Relaxed structures from a DFT study of Si substituting for Co at the coincidence interface of B20 CoSi(001) with Ta-terminated WC-type TaN(0001)

They can include metastable forms and reference structures, such as a clean host or a free molecule. Learned potentials proposed many of the starting structures, and made any amorphous part.

A slab (Co79N63Si81Ta84, net moment 0.5 μB), relaxed in r2SCAN with the first 74 atoms held:
307
Lattice="8.7644 0 0 -4.3822 17.5288 0 0 0 33.45" pbc="T T F"
N 7.292 2.448 13.733
N 1.429 2.474 13.706
N 4.379 2.505 13.719
N -0.018 4.941 13.67
N 2.913 4.954 13.697
N 5.825 4.983 13.695
N -1.473 7.415 13.727
N 1.437 7.44 13.696
N 0.001 9.927 13.716
N 5.828 0.007 13.765
N 4.38 7.473 13.751
N 2.921 9.933 13.775
N 5.842 9.959 13.778
N -1.463 12.439 13.833
N 1.44 12.474 13.785
N 0.008 15.025 13.794
N -1.473 17.503 13.765
N 4.363 17.49 13.776
N 4.381 12.469 13.867
N -2.93 14.991 13.857
N 2.909 14.967 13.851
Ta 2.89 1.722 15.095
Ta 7.297 4.138 15.067
Ta 2.886 6.648 15.109
Ta -1.422 9.074 15.103
Ta 0.023 1.628 15.238
Ta 1.437 4.118 15.25
Ta 4.364 4.226 15.189
Ta 0.008 6.552 15.202
Ta 2.894 11.606 15.223
Ta -1.439 14.159 15.224
Ta -0.01 16.723 15.237
Ta 2.881 16.682 15.194
Ta 5.803 1.726 15.277
Ta 5.821 6.644 15.283
Ta 1.441 9.048 15.258
Ta 4.381 9.159 15.267
Ta 0.008 11.543 15.253
Ta 1.414 14.095 15.29
Ta 5.857 11.592 15.386
Ta 4.412 14.145 15.418
Ta -2.922 16.674 15.365
Co 3.571 2.941 17.19
Co 7.95 3.071 17.195
Co 3.635 7.631 17.232
Co -0.873 7.708 17.216
Si 7.155 0.812 17.318
Si 2.756 5.24 17.264
Si 7.116 5.425 17.272
Si 2.671 0.666 17.35
Si 2.774 9.882 17.358
Si -1.777 9.964 17.398
Co 3.743 12.031 17.443
Co -0.918 12.128 17.419
Co -0.904 16.055 17.429
Co 3.705 16.214 17.409
Si 2.769 14.113 17.507
Si 1.381 12.011 17.594
Si -1.949 14.087 17.613
Si 1.373 16.198 17.593
Si 1.377 7.549 17.685
Si 1.378 2.992 17.815
Si 5.741 3.105 17.772
Co 0.522 5.383 17.993
Co 4.878 5.384 18.036
Si 5.742 7.591 17.963
Co 0.504 9.844 18.002
Co 4.888 0.867 18.053
Co 0.491 0.895 18.177
Co 0.541 14.1 18.211
Si -3.023 16.18 18.212
Co 4.858 9.792 18.264
Si 5.747 11.91 18.281
Co 4.791 14.097 18.467
Ta -0.011 1.605 6.521
Ta 2.911 1.606 6.519
Ta 5.832 1.606 6.52
Ta 1.45 4.12 6.5
Ta 4.372 4.12 6.501
Ta 7.293 4.12 6.5
Ta -0.01 6.638 6.503
Ta 2.912 6.638 6.505
Ta 5.832 6.639 6.506
Ta -1.471 9.15 6.527
Ta 1.452 9.15 6.526
Ta 4.373 9.15 6.531
Ta -0.01 16.633 6.549
Ta -0.009 11.65 6.553
Ta 2.914 11.65 6.557
Ta 5.833 11.65 6.559
Ta -1.471 14.141 6.567
Ta 1.452 14.141 6.565
Ta 4.373 14.141 6.571
Ta -2.932 16.632 6.553
Ta 2.912 16.632 6.551
N 1.449 2.449 7.983
N 4.372 2.449 7.983
N 7.293 2.448 7.983
N -0.011 4.961 7.968
N 2.911 4.962 7.969
N 5.832 4.962 7.97
N -1.471 7.473 7.981
N 1.451 7.473 7.98
N 4.373 7.474 7.984
N -0.009 9.979 8.008
N 2.914 9.98 8.012
N 5.833 9.98 8.014
N -1.471 12.477 8.037
N 1.453 12.477 8.035
N 4.374 12.478 8.041
N -2.932 14.971 8.042
N -0.01 14.971 8.037
N 2.914 14.971 8.04
N -1.472 17.47 8.013
N 1.451 17.47 8.013
N 4.372 17.469 8.015
Ta -0.011 1.618 9.41
Ta 2.91 1.619 9.406
Ta 5.832 1.619 9.409
Ta 1.45 4.126 9.386
Ta 4.371 4.127 9.386
Ta 7.293 4.126 9.384
Ta -0.01 6.635 9.389
Ta 2.912 6.636 9.391
Ta 5.832 6.636 9.394
Ta -1.47 9.142 9.415
Ta 1.452 9.142 9.415
Ta 4.373 9.143 9.423
Ta -0.009 11.644 9.446
Ta -2.932 16.642 9.449
Ta -0.01 16.644 9.441
Ta 2.912 16.643 9.445
Ta 2.914 11.645 9.453
Ta 5.834 11.645 9.458
Ta -1.471 14.144 9.464
Ta 1.452 14.144 9.46
Ta 4.374 14.143 9.473
N 7.291 2.449 10.849
N 1.445 2.458 10.848
N 4.374 2.459 10.848
N -0.008 4.959 10.83
N 2.909 4.96 10.833
N 5.829 4.967 10.833
N -1.474 7.462 10.847
N 1.449 7.468 10.844
N 4.375 7.471 10.854
N -0.005 9.97 10.873
N 2.915 9.971 10.885
N 5.831 9.977 10.888
N -1.473 12.474 10.918
N 1.454 12.477 10.909
N 4.378 12.478 10.93
N -2.933 14.976 10.931
N -0.009 14.978 10.913
N 2.916 14.972 10.923
N -1.475 17.476 10.885
N 1.45 17.483 10.885
N 4.374 17.475 10.892
Ta -0.015 1.62 12.31
Ta 2.909 1.627 12.287
Ta 5.83 1.63 12.315
Ta 1.448 4.129 12.283
Ta 4.371 4.137 12.278
Ta 7.288 4.126 12.259
Ta -0.012 6.624 12.279
Ta 2.912 6.63 12.274
Ta 5.829 6.634 12.3
Ta -1.472 9.127 12.297
Ta 1.456 9.131 12.315
Ta 4.377 9.137 12.333
Ta -0.007 11.636 12.345
Ta 2.91 16.648 12.345
Ta -0.01 16.66 12.341
Ta 2.917 11.637 12.357
Ta 5.835 11.64 12.387
Ta -1.467 14.144 12.375
Ta 1.453 14.145 12.37
Ta 4.375 14.142 12.411
Ta -2.934 16.648 12.371
Co 2.655 4.355 19.345
Co 7.029 4.379 19.319
Si 3.553 2.196 19.438
Si 7.912 2.225 19.432
Si 3.536 6.64 19.414
Si -0.826 6.657 19.396
Co -1.704 8.827 19.431
Co 2.615 8.782 19.384
Co 2.62 17.485 19.429
Si -0.796 11.05 19.535
Co -1.684 17.501 19.519
Si 3.516 11.032 19.581
Co 2.609 13.119 19.563
Si -0.812 15.353 19.626
Si 3.49 15.407 19.646
Co -1.705 13.163 19.665
Si 0.516 4.416 20.17
Si 4.902 4.424 20.19
Si 0.513 8.826 20.214
Si 0.512 0.043 20.34
Si 4.907 0.025 20.294
Co 1.412 2.172 20.323
Co 5.786 2.163 20.292
Co 1.4 6.556 20.288
Co 5.794 6.572 20.279
Si 4.908 8.811 20.307
Co 1.399 10.927 20.439
Si 0.522 13.186 20.385
Co 5.796 10.948 20.45
Si 4.898 13.187 20.494
Co -2.973 15.34 20.514
Co 1.391 15.31 20.485
Co 3.601 3.112 21.577
Co 7.961 3.117 21.559
Si 2.716 5.241 21.61
Si 7.095 5.247 21.603
Co -0.773 7.484 21.572
Co 3.585 7.479 21.585
Si 2.712 0.878 21.71
Si 7.078 0.877 21.691
Si -1.644 9.618 21.7
Si 2.715 9.603 21.711
Co -0.767 11.849 21.727
Co 3.565 11.854 21.731
Co -0.778 16.272 21.741
Co 3.568 16.28 21.729
Si -1.649 14.025 21.818
Si 2.702 14.01 21.806
Si 1.335 3.067 22.439
Si 5.726 3.062 22.443
Co 0.469 5.301 22.478
Co 4.853 5.296 22.49
Si 1.353 7.433 22.455
Si 5.734 7.422 22.454
Co 0.461 0.92 22.568
Co 4.857 0.921 22.576
Co 0.476 9.674 22.578
Co 4.853 9.66 22.58
Si 1.351 11.814 22.589
Si 5.743 11.797 22.579
Si -3.056 16.213 22.602
Si 1.337 16.216 22.586
Co 0.483 14.062 22.662
Co 4.845 14.066 22.661
Co 2.652 4.374 23.768
Co 7.037 4.376 23.768
Co -1.726 8.723 23.815
Co 2.649 8.736 23.845
Co 2.641 0 23.881
Co 7.036 0.003 23.881
Si 3.542 2.25 23.872
Si 7.92 2.25 23.87
Si -0.831 6.598 23.858
Si 3.546 6.6 23.862
Co -1.711 13.137 23.918
Co 2.663 13.129 23.943
Si -0.833 10.971 23.961
Si 3.54 10.959 23.979
Si -0.851 15.389 23.989
Si 3.535 15.386 23.991
Si 0.505 0.077 24.747
Co 1.406 2.232 24.689
Co 5.794 2.215 24.701
Si 0.525 4.444 24.66
Si 4.917 4.438 24.662
Co 1.412 6.575 24.689
Co 5.795 6.571 24.688
Si 0.534 8.796 24.721
Si 4.916 8.781 24.715
Si 4.92 13.132 24.715
Si 4.905 0.072 24.758
Co 5.793 10.919 24.761
Co 1.402 10.957 24.805
Si 0.52 13.182 24.788
Co 1.398 15.37 24.814
Co -3.009 15.299 24.887
Co 3.558 3.166 25.964
Co 7.931 3.161 25.962
Co -0.823 7.49 25.976
Co 3.551 7.49 25.983
Co -0.841 11.874 26.093
Co 3.645 11.922 26.102
Co -0.828 16.308 26.086
Co 3.581 16.268 26.101
Si 2.676 5.287 26.241
Si 7.057 5.281 26.241
Si 7.057 0.933 26.293
Si 2.7 1.001 26.253
Si -1.711 9.582 26.297
Si 2.668 9.631 26.322
Si -1.626 14.031 26.25
Si 2.607 13.998 26.264
Co 0.485 1.04 26.815
Si 1.319 3.176 26.844
Co 0.488 5.341 26.807
Co 4.872 5.326 26.81
Co 4.879 0.999 26.859
Si 5.704 3.152 26.857
Si 1.319 7.484 26.873
Si 5.704 7.458 26.879
Co 4.848 9.62 26.881
Co 0.482 9.686 26.875
Co 0.5 14.106 26.933
Si 5.784 11.674 26.972
Si 1.326 11.863 26.975
Si 4.822 14.302 27.044
Si 1.319 16.314 26.972
Si -2.952 16.53 26.976

A slab (Co79N63Si81Ta84, net moment 2.3 μB), relaxed in r2SCAN with the first 74 atoms held:
307
Lattice="8.7644 0 0 -4.3822 17.5288 0 0 0 33.45" pbc="T T F"
N 7.292 2.448 13.733
N 1.429 2.474 13.706
N 4.379 2.505 13.719
N -0.018 4.941 13.67
N 2.913 4.954 13.697
N 5.825 4.983 13.695
N -1.473 7.415 13.727
N 1.437 7.44 13.696
N 0.001 9.927 13.716
N 5.828 0.007 13.765
N 4.38 7.473 13.751
N 2.921 9.933 13.775
N 5.842 9.959 13.778
N -1.463 12.439 13.833
N 1.44 12.474 13.785
N 0.008 15.025 13.794
N -1.473 17.503 13.765
N 4.363 17.49 13.776
N 4.381 12.469 13.867
N -2.93 14.991 13.857
N 2.909 14.967 13.851
Ta 2.89 1.722 15.095
Ta 7.297 4.138 15.067
Ta 2.886 6.648 15.109
Ta -1.422 9.074 15.103
Ta 0.023 1.628 15.238
Ta 1.437 4.118 15.25
Ta 4.364 4.226 15.189
Ta 0.008 6.552 15.202
Ta 2.894 11.606 15.223
Ta -1.439 14.159 15.224
Ta -0.01 16.723 15.237
Ta 2.881 16.682 15.194
Ta 5.803 1.726 15.277
Ta 5.821 6.644 15.283
Ta 1.441 9.048 15.258
Ta 4.381 9.159 15.267
Ta 0.008 11.543 15.253
Ta 1.414 14.095 15.29
Ta 5.857 11.592 15.386
Ta 4.412 14.145 15.418
Ta -2.922 16.674 15.365
Co 3.571 2.941 17.19
Co 7.95 3.071 17.195
Co 3.635 7.631 17.232
Co -0.873 7.708 17.216
Si 7.155 0.812 17.318
Si 2.756 5.24 17.264
Si 7.116 5.425 17.272
Si 2.671 0.666 17.35
Si 2.774 9.882 17.358
Si -1.777 9.964 17.398
Co 3.743 12.031 17.443
Co -0.918 12.128 17.419
Co -0.904 16.055 17.429
Co 3.705 16.214 17.409
Si 2.769 14.113 17.507
Si 1.381 12.011 17.594
Si -1.949 14.087 17.613
Si 1.373 16.198 17.593
Si 1.377 7.549 17.685
Si 1.378 2.992 17.815
Si 5.741 3.105 17.772
Co 0.522 5.383 17.993
Co 4.878 5.384 18.036
Si 5.742 7.591 17.963
Co 0.504 9.844 18.002
Co 4.888 0.867 18.053
Co 0.491 0.895 18.177
Co 0.541 14.1 18.211
Si -3.023 16.18 18.212
Co 4.858 9.792 18.264
Si 5.747 11.91 18.281
Co 4.791 14.097 18.467
Ta -0.011 1.605 6.521
Ta 2.911 1.606 6.519
Ta 5.832 1.606 6.52
Ta 1.45 4.12 6.5
Ta 4.372 4.12 6.501
Ta 7.293 4.12 6.5
Ta -0.01 6.638 6.503
Ta 2.912 6.638 6.505
Ta 5.832 6.639 6.506
Ta -1.471 9.15 6.527
Ta 1.452 9.15 6.526
Ta 4.373 9.15 6.531
Ta -0.01 16.633 6.549
Ta -0.009 11.65 6.553
Ta 2.914 11.65 6.557
Ta 5.833 11.65 6.559
Ta -1.471 14.141 6.567
Ta 1.452 14.141 6.565
Ta 4.373 14.141 6.571
Ta -2.932 16.632 6.553
Ta 2.912 16.632 6.551
N 1.449 2.449 7.983
N 4.372 2.449 7.983
N 7.293 2.448 7.983
N -0.011 4.961 7.968
N 2.911 4.962 7.969
N 5.832 4.962 7.97
N -1.471 7.473 7.981
N 1.451 7.473 7.98
N 4.373 7.474 7.984
N -0.009 9.979 8.008
N 2.914 9.98 8.012
N 5.833 9.98 8.014
N -1.471 12.477 8.037
N 1.453 12.477 8.035
N 4.374 12.478 8.041
N -2.932 14.971 8.042
N -0.01 14.971 8.037
N 2.914 14.971 8.04
N -1.472 17.47 8.013
N 1.451 17.47 8.013
N 4.372 17.469 8.015
Ta -0.011 1.618 9.41
Ta 2.91 1.619 9.406
Ta 5.832 1.619 9.409
Ta 1.45 4.126 9.386
Ta 4.371 4.127 9.386
Ta 7.293 4.126 9.384
Ta -0.01 6.635 9.389
Ta 2.912 6.636 9.391
Ta 5.832 6.636 9.394
Ta -1.47 9.142 9.415
Ta 1.452 9.142 9.415
Ta 4.373 9.143 9.423
Ta -0.009 11.644 9.446
Ta -2.932 16.642 9.449
Ta -0.01 16.644 9.441
Ta 2.912 16.643 9.445
Ta 2.914 11.645 9.453
Ta 5.834 11.645 9.458
Ta -1.471 14.144 9.464
Ta 1.452 14.144 9.46
Ta 4.374 14.143 9.473
N 7.291 2.449 10.849
N 1.445 2.458 10.848
N 4.374 2.459 10.848
N -0.008 4.959 10.83
N 2.909 4.96 10.833
N 5.829 4.967 10.833
N -1.474 7.462 10.847
N 1.449 7.468 10.844
N 4.375 7.471 10.854
N -0.005 9.97 10.874
N 2.915 9.971 10.885
N 5.831 9.977 10.888
N -1.473 12.474 10.918
N 1.454 12.477 10.909
N 4.378 12.478 10.93
N -2.933 14.976 10.931
N -0.009 14.978 10.913
N 2.916 14.972 10.923
N -1.475 17.475 10.885
N 1.45 17.483 10.885
N 4.374 17.475 10.892
Ta -0.015 1.62 12.309
Ta 2.909 1.627 12.287
Ta 5.83 1.63 12.315
Ta 1.448 4.129 12.283
Ta 4.371 4.137 12.278
Ta 7.288 4.126 12.259
Ta -0.012 6.624 12.279
Ta 2.912 6.63 12.274
Ta 5.829 6.634 12.3
Ta -1.472 9.127 12.297
Ta 1.456 9.131 12.315
Ta 4.377 9.137 12.333
Ta -0.007 11.636 12.345
Ta 2.91 16.648 12.345
Ta -0.01 16.66 12.341
Ta 2.917 11.637 12.357
Ta 5.835 11.64 12.387
Ta -1.467 14.144 12.375
Ta 1.453 14.145 12.37
Ta 4.375 14.142 12.411
Ta -2.934 16.648 12.371
Co 2.653 4.353 19.347
Co 7.028 4.38 19.322
Si 3.553 2.199 19.439
Si 7.912 2.23 19.433
Si 3.533 6.637 19.415
Si -0.826 6.656 19.401
Co -1.706 8.826 19.43
Co 2.613 8.78 19.383
Co 2.622 17.489 19.427
Si -0.798 11.049 19.535
Co -1.686 17.503 19.518
Si 3.515 11.03 19.578
Co 2.607 13.114 19.559
Si -0.811 15.353 19.625
Si 3.49 15.408 19.641
Co -1.706 13.162 19.664
Si 0.513 4.419 20.177
Si 4.9 4.424 20.194
Si 0.51 8.819 20.215
Si 0.511 0.046 20.339
Si 4.908 0.027 20.289
Co 1.407 2.177 20.325
Co 5.787 2.17 20.288
Co 1.4 6.555 20.287
Co 5.793 6.569 20.281
Si 4.907 8.809 20.307
Co 1.396 10.925 20.432
Si 0.521 13.185 20.38
Co 5.797 10.949 20.451
Si 4.899 13.187 20.495
Co -2.972 15.339 20.511
Co 1.395 15.309 20.471
Co 3.593 3.115 21.58
Co 7.951 3.123 21.57
Si 2.707 5.238 21.619
Si 7.089 5.248 21.619
Co -0.786 7.481 21.579
Co 3.582 7.474 21.585
Si 2.71 0.883 21.704
Si 7.086 0.884 21.678
Si -1.649 9.618 21.7
Si 2.712 9.599 21.705
Co -0.772 11.858 21.727
Co 3.56 11.854 21.724
Co -0.78 16.272 21.731
Co 3.571 16.279 21.719
Si -1.658 14.026 21.825
Si 2.703 14.009 21.796
Si 1.331 3.069 22.446
Co 4.866 0.938 22.549
Si 5.72 3.066 22.453
Co 0.465 5.289 22.498
Co 4.848 5.29 22.501
Si 1.345 7.426 22.451
Si 5.728 7.423 22.456
Co 0.455 0.931 22.566
Co 0.47 9.669 22.567
Co 4.852 9.662 22.577
Si 1.344 11.807 22.578
Si 5.73 11.807 22.59
Si -3.05 16.222 22.592
Si 1.347 16.21 22.557
Co 0.478 14.067 22.673
Co 4.842 14.056 22.665
Co 2.65 4.363 23.791
Co 7.014 4.368 23.797
Co -1.732 8.729 23.815
Co 2.646 8.73 23.833
Co 2.66 0.025 23.869
Co 7.041 0.009 23.863
Si 3.533 2.243 23.877
Si 7.902 2.254 23.882
Si -0.839 6.6 23.861
Si 3.539 6.598 23.863
Co -1.731 13.134 23.931
Co 2.64 13.127 23.921
Si -0.838 10.972 23.957
Si 3.539 10.964 23.958
Si -0.858 15.382 24.003
Si 3.539 15.383 23.982
Si 4.898 0.02 24.64
Si 0.509 0.057 24.727
Co 1.387 2.232 24.711
Si 0.519 4.438 24.68
Si 4.89 4.435 24.673
Co 1.407 6.57 24.687
Co 5.786 6.582 24.687
Si 0.532 8.798 24.711
Si 4.912 8.801 24.718
Co 5.752 2.152 24.789
Co 1.403 10.948 24.78
Co 5.795 10.938 24.771
Si 0.516 13.175 24.794
Si 4.91 13.187 24.797
Co 1.406 15.339 24.804
Co -2.991 15.366 24.809
Co 3.578 3.102 26.011
Co 7.926 3.154 26.001
Co -0.825 7.512 25.977
Co 3.553 7.5 25.976
Co -0.841 11.865 26.065
Co 3.556 11.868 26.059
Co 3.53 16.299 26.089
Co -0.722 16.369 26.102
Si 2.581 0.885 26.189
Si 7.126 0.916 26.19
Si 2.672 5.274 26.244
Si 7.079 5.346 26.226
Si -1.705 9.634 26.301
Si 2.68 9.63 26.293
Si -1.71 14.05 26.334
Si 2.67 13.986 26.334
Co 0.495 5.34 26.812
Co 4.864 5.372 26.788
Co 0.487 0.985 26.86
Si 1.315 3.15 26.891
Si 5.804 3.33 26.901
Si 1.324 7.487 26.865
Si 5.701 7.506 26.87
Co 0.489 9.682 26.865
Co 4.873 9.69 26.877
Si 1.317 11.854 26.943
Si 5.689 11.869 26.944
Co 0.462 14.042 26.92
Co 4.869 14.105 26.918
Si 4.799 1.125 26.956
Si 1.401 16.098 27.015
Si -3.058 16.289 26.958

A slab (Co79N63Si81Ta84, net moment 3.1 μB), relaxed in r2SCAN with the first 74 atoms held:
307
Lattice="8.7644 0 0 -4.3822 17.5288 0 0 0 33.45" pbc="T T F"
N 7.292 2.448 13.733
N 1.429 2.474 13.706
N 4.379 2.505 13.719
N -0.018 4.941 13.67
N 2.913 4.954 13.697
N 5.825 4.983 13.695
N -1.473 7.415 13.727
N 1.437 7.44 13.696
N 0.001 9.927 13.716
N 5.828 0.007 13.765
N 4.38 7.473 13.751
N 2.921 9.933 13.775
N 5.842 9.959 13.778
N -1.463 12.439 13.833
N 1.44 12.474 13.785
N 0.008 15.025 13.794
N -1.473 17.503 13.765
N 4.363 17.49 13.776
N 4.381 12.469 13.867
N -2.93 14.991 13.857
N 2.909 14.967 13.851
Ta 2.89 1.722 15.095
Ta 7.297 4.138 15.067
Ta 2.886 6.648 15.109
Ta -1.422 9.074 15.103
Ta 0.023 1.628 15.238
Ta 1.437 4.118 15.25
Ta 4.364 4.226 15.189
Ta 0.008 6.552 15.202
Ta 2.894 11.606 15.223
Ta -1.439 14.159 15.224
Ta -0.01 16.723 15.237
Ta 2.881 16.682 15.194
Ta 5.803 1.726 15.277
Ta 5.821 6.644 15.283
Ta 1.441 9.048 15.258
Ta 4.381 9.159 15.267
Ta 0.008 11.543 15.253
Ta 1.414 14.095 15.29
Ta 5.857 11.592 15.386
Ta 4.412 14.145 15.418
Ta -2.922 16.674 15.365
Co 3.571 2.941 17.19
Co 7.95 3.071 17.195
Co 3.635 7.631 17.232
Co -0.873 7.708 17.216
Si 7.155 0.812 17.318
Si 2.756 5.24 17.264
Si 7.116 5.425 17.272
Si 2.671 0.666 17.35
Si 2.774 9.882 17.358
Si -1.777 9.964 17.398
Co 3.743 12.031 17.443
Co -0.918 12.128 17.419
Co -0.904 16.055 17.429
Co 3.705 16.214 17.409
Si 2.769 14.113 17.507
Si 1.381 12.011 17.594
Si -1.949 14.087 17.613
Si 1.373 16.198 17.593
Si 1.377 7.549 17.685
Si 1.378 2.992 17.815
Si 5.741 3.105 17.772
Co 0.522 5.383 17.993
Co 4.878 5.384 18.036
Si 5.742 7.591 17.963
Co 0.504 9.844 18.002
Co 4.888 0.867 18.053
Co 0.491 0.895 18.177
Co 0.541 14.1 18.211
Si -3.023 16.18 18.212
Co 4.858 9.792 18.264
Si 5.747 11.91 18.281
Co 4.791 14.097 18.467
Ta -0.011 1.605 6.521
Ta 2.911 1.606 6.519
Ta 5.832 1.606 6.52
Ta 1.45 4.12 6.5
Ta 4.372 4.12 6.501
Ta 7.293 4.12 6.5
Ta -0.01 6.638 6.503
Ta 2.912 6.638 6.505
Ta 5.832 6.638 6.506
Ta -1.471 9.15 6.527
Ta 1.452 9.15 6.526
Ta 4.373 9.15 6.531
Ta -0.01 16.633 6.549
Ta -0.009 11.65 6.553
Ta 2.914 11.65 6.557
Ta 5.833 11.65 6.559
Ta -1.471 14.141 6.567
Ta 1.452 14.141 6.565
Ta 4.373 14.141 6.571
Ta -2.932 16.632 6.553
Ta 2.912 16.632 6.551
N 1.449 2.449 7.983
N 4.372 2.449 7.983
N 7.293 2.448 7.983
N -0.011 4.961 7.968
N 2.911 4.962 7.969
N 5.832 4.962 7.97
N -1.471 7.473 7.981
N 1.451 7.473 7.98
N 4.373 7.474 7.984
N -0.009 9.979 8.008
N 2.914 9.98 8.012
N 5.833 9.98 8.014
N -1.471 12.477 8.037
N 1.453 12.477 8.035
N 4.374 12.478 8.041
N -2.932 14.971 8.042
N -0.01 14.971 8.037
N 2.914 14.971 8.04
N -1.472 17.47 8.013
N 1.451 17.47 8.013
N 4.372 17.469 8.015
Ta -0.011 1.618 9.41
Ta 2.91 1.619 9.406
Ta 5.832 1.619 9.409
Ta 1.45 4.126 9.386
Ta 4.371 4.127 9.386
Ta 7.293 4.126 9.384
Ta -0.01 6.635 9.389
Ta 2.912 6.636 9.391
Ta 5.832 6.636 9.394
Ta -1.47 9.142 9.415
Ta 1.452 9.142 9.415
Ta 4.373 9.143 9.423
Ta -0.009 11.644 9.446
Ta -2.932 16.642 9.449
Ta -0.01 16.644 9.441
Ta 2.912 16.643 9.445
Ta 2.914 11.645 9.453
Ta 5.834 11.645 9.458
Ta -1.471 14.144 9.464
Ta 1.452 14.144 9.46
Ta 4.374 14.143 9.473
N 7.291 2.449 10.849
N 1.445 2.458 10.848
N 4.374 2.459 10.848
N -0.008 4.959 10.83
N 2.909 4.96 10.833
N 5.829 4.967 10.833
N -1.474 7.462 10.847
N 1.449 7.468 10.844
N 4.375 7.471 10.854
N -0.005 9.97 10.873
N 2.915 9.971 10.885
N 5.831 9.977 10.888
N -1.473 12.474 10.918
N 1.454 12.477 10.909
N 4.378 12.478 10.93
N -2.933 14.976 10.931
N -0.009 14.978 10.913
N 2.916 14.972 10.923
N -1.475 17.475 10.885
N 1.45 17.483 10.885
N 4.374 17.475 10.892
Ta -0.015 1.62 12.31
Ta 2.909 1.627 12.287
Ta 5.83 1.631 12.315
Ta 1.448 4.129 12.283
Ta 4.371 4.137 12.278
Ta 7.288 4.126 12.259
Ta -0.012 6.624 12.279
Ta 2.912 6.63 12.274
Ta 5.829 6.634 12.3
Ta -1.472 9.128 12.297
Ta 1.456 9.131 12.315
Ta 4.377 9.137 12.333
Ta -0.007 11.636 12.345
Ta 2.91 16.648 12.345
Ta -0.01 16.66 12.341
Ta 2.917 11.637 12.357
Ta 5.835 11.64 12.387
Ta -1.467 14.144 12.375
Ta 1.453 14.145 12.37
Ta 4.375 14.142 12.411
Ta -2.934 16.648 12.371
Co 2.66 4.356 19.347
Co 7.026 4.376 19.318
Si 3.553 2.195 19.435
Si 7.912 2.224 19.43
Si 3.536 6.642 19.415
Si -0.826 6.657 19.395
Co -1.705 8.828 19.434
Co 2.612 8.777 19.384
Co 2.622 17.49 19.43
Si -0.799 11.051 19.539
Co -1.684 17.501 19.517
Si 3.517 11.03 19.582
Co 2.608 13.117 19.563
Si -0.814 15.35 19.626
Si 3.49 15.407 19.647
Co -1.706 13.164 19.663
Si 0.518 4.416 20.16
Si 4.905 4.429 20.188
Si 0.512 8.828 20.217
Si 0.512 0.043 20.339
Si 4.909 0.02 20.288
Co 1.416 2.174 20.319
Co 5.784 2.161 20.302
Co 1.398 6.551 20.299
Co 5.791 6.575 20.279
Si 4.905 8.814 20.31
Co 1.401 10.927 20.437
Si 0.52 13.18 20.382
Co 5.794 10.949 20.456
Si 4.898 13.185 20.498
Co -2.975 15.336 20.514
Co 1.391 15.304 20.486
Co 7.967 3.131 21.547
Co 3.625 3.117 21.581
Si 2.722 5.238 21.611
Si 7.091 5.25 21.595
Co -0.768 7.481 21.569
Co 3.583 7.474 21.59
Si 2.713 0.875 21.702
Si 7.089 0.889 21.7
Si -1.645 9.624 21.706
Si 2.71 9.597 21.716
Co -0.77 11.859 21.738
Co 3.56 11.852 21.732
Co -0.766 16.27 21.735
Co 3.566 16.284 21.728
Si -1.659 14.02 21.826
Si 2.705 14.009 21.808
Si 1.34 3.056 22.432
Si 5.734 7.426 22.447
Si 5.743 3.055 22.471
Co 0.467 5.293 22.481
Co 4.849 5.291 22.508
Si 1.353 7.428 22.469
Co 0.456 0.931 22.563
Co 4.868 0.927 22.564
Co 0.471 9.655 22.581
Co 4.853 9.658 22.583
Si 1.344 11.8 22.59
Si 5.731 11.803 22.594
Si -3.061 16.22 22.588
Si 1.346 16.217 22.587
Co 0.479 14.059 22.676
Co 4.841 14.055 22.672
Co 2.648 4.357 23.756
Co 7.065 4.386 23.753
Co -1.724 8.718 23.816
Co 2.651 -0.001 23.859
Co 7.038 0.021 23.889
Si 3.565 2.241 23.867
Si 7.954 2.293 23.947
Si -0.821 6.596 23.856
Si 3.534 6.591 23.868
Co 2.652 8.726 23.853
Co -1.726 13.123 23.931
Co 2.643 13.123 23.932
Si -0.831 10.966 23.965
Si 3.542 10.959 23.974
Si -0.848 15.379 23.984
Si 3.543 15.392 23.991
Si 4.896 0.071 24.741
Co 1.426 2.213 24.672
Si 0.455 4.348 24.695
Si 4.966 4.412 24.669
Co 1.4 6.515 24.688
Co 5.795 6.58 24.659
Si 0.538 8.771 24.722
Si 4.913 8.79 24.727
Si 0.517 0.101 24.762
Co 5.816 2.211 24.757
Co 1.405 10.938 24.796
Co 5.8 10.932 24.776
Si 0.527 13.182 24.81
Si 4.908 13.182 24.801
Co -2.98 15.366 24.805
Co 1.413 15.354 24.805
Co 3.594 3.14 25.95
Co -0.824 7.478 25.982
Co 3.544 7.471 25.995
Co -0.83 11.863 26.073
Co 3.551 11.871 26.072
Co -0.846 16.302 26.06
Co 3.557 16.318 26.073
Si 7.056 5.284 26.162
Si 2.635 0.908 26.281
Si 7.019 0.904 26.325
Si 2.662 5.279 26.255
Si -1.698 9.613 26.298
Si 2.685 9.615 26.296
Si -1.698 14.037 26.317
Si 2.679 14.04 26.344
Co 4.832 0.954 26.843
Si 1.491 3.143 26.762
Co 0.397 5.142 26.79
Co 4.877 5.322 26.766
Co 0.412 1.12 26.876
Si 1.299 7.403 26.867
Si 5.701 7.473 26.869
Co 0.498 9.656 26.874
Co 4.879 9.673 26.875
Si 5.688 11.865 26.945
Co 0.489 14.101 26.919
Co 4.876 14.112 26.913
Si -3.075 16.327 26.936
Si 5.652 3.112 26.988
Si 1.317 11.87 26.951
Si 1.292 16.294 26.953
Si -0.704 3.179 27.609
